Relaxed point defects in HgCdTeS (R3m)

Each is one defect in a periodic cell, named by the atoms that it adds and removes. Nearby atoms may have rearranged, and its site needn't be the most stable one. Unless it was free, the lattice is the bulk crystal's, which may come from another functional.

One interstitial Cu atom (Cd23CuHg23S23Te23, charge +1), relaxed in r2SCAN+rVV10:
93
Lattice="0 2.5269 14.3403 13.1303 -2.5269 7.1701 10.9419 11.3712 0" pbc="T T T"
S 8.737 7.576 2.541
S 10.929 11.365 2.545
S 4.365 0.001 2.576
S 6.565 3.781 2.574
Cd 4.37 2.527 3.207
Cd 8.748 2.499 3.195
Cd 6.579 6.297 3.242
Cd 10.901 6.3 3.229
Cd 13.116 10.134 3.225
Te 10.948 -1.171 6.048
Te 8.755 2.472 6.034
Te 13.166 2.487 6.028
Te 4.384 2.555 6.037
Te 8.759 10.098 6.02
Te 17.481 10.141 6.016
Te 6.594 6.308 6.063
Te 10.962 6.287 6.053
Te 15.353 6.34 6.052
Te 13.133 10.116 6.052
Hg 13.177 5.02 7.149
Hg 2.206 1.278 7.168
Hg 6.538 1.278 7.211
Hg 15.395 1.281 7.187
Hg 8.775 4.998 7.167
Hg 4.382 5.077 7.189
Hg 10.944 8.822 7.157
Hg 15.321 8.865 7.197
Hg 19.619 8.888 7.168
Hg 10.971 1.452 7.318
Hg 17.362 4.959 7.334
S 2.155 1.26 9.722
S 6.535 1.257 9.749
S 15.317 1.26 9.729
S 8.743 5.038 9.723
S 13.126 5.044 9.712
S 4.349 5.054 9.738
S 10.923 8.841 9.712
S 15.305 8.84 9.74
S 19.68 8.837 9.715
S 10.932 1.248 9.805
S 17.502 5.046 9.825
Cd 2.157 3.783 10.347
Cd 8.737 7.577 10.329
Cd 13.11 7.571 10.341
Cd 8.716 -0.017 10.394
Cd 13.149 -0.018 10.388
Cd 6.544 3.796 10.368
Cd 10.937 3.805 10.394
Cd 15.287 3.772 10.417
Cd 17.494 7.597 10.405
Cd 21.871 7.577 10.362
Cd 10.915 11.367 10.373
Cd 15.279 11.368 10.354
Te 8.743 0.002 13.215
Te 13.138 -0.001 13.209
Te 2.231 3.823 13.18
Te 6.556 3.802 13.202
Te 10.956 3.793 13.216
Te 15.325 3.812 13.232
Te 8.759 7.546 13.173
Te 13.082 7.602 13.187
Te 17.501 7.594 13.227
Te 11.038 11.318 13.21
Te 15.282 11.415 13.195
Hg 8.748 2.542 14.324
Hg 13.145 2.523 14.34
Hg 0.101 2.567 14.338
Hg 19.696 6.319 14.335
Hg 15.274 6.359 14.324
Hg 8.758 10.015 14.335
Hg 17.464 10.136 14.326
Hg 21.879 10.099 14.312
Hg 4.382 2.553 14.382
Hg 6.586 6.31 14.377
Hg 10.934 6.302 14.376
Hg 13.307 10.011 14.504
S 8.742 2.511 16.881
S 13.098 2.511 16.896
S 10.92 6.311 16.913
S 15.277 6.314 16.887
S 19.673 6.316 16.888
S 17.479 10.105 16.882
S 21.862 10.097 16.882
S 13.106 10.107 16.986
Cd 6.563 1.255 17.519
Cd 13.102 5.033 17.53
Cd 17.476 5.06 17.512
Cd 19.676 8.846 17.523
Cd 10.921 1.24 17.552
Cd 15.32 8.822 17.56
Te 17.558 5.074 20.358
Te 19.617 8.806 20.362
Cu 21.899 10.097 20.577
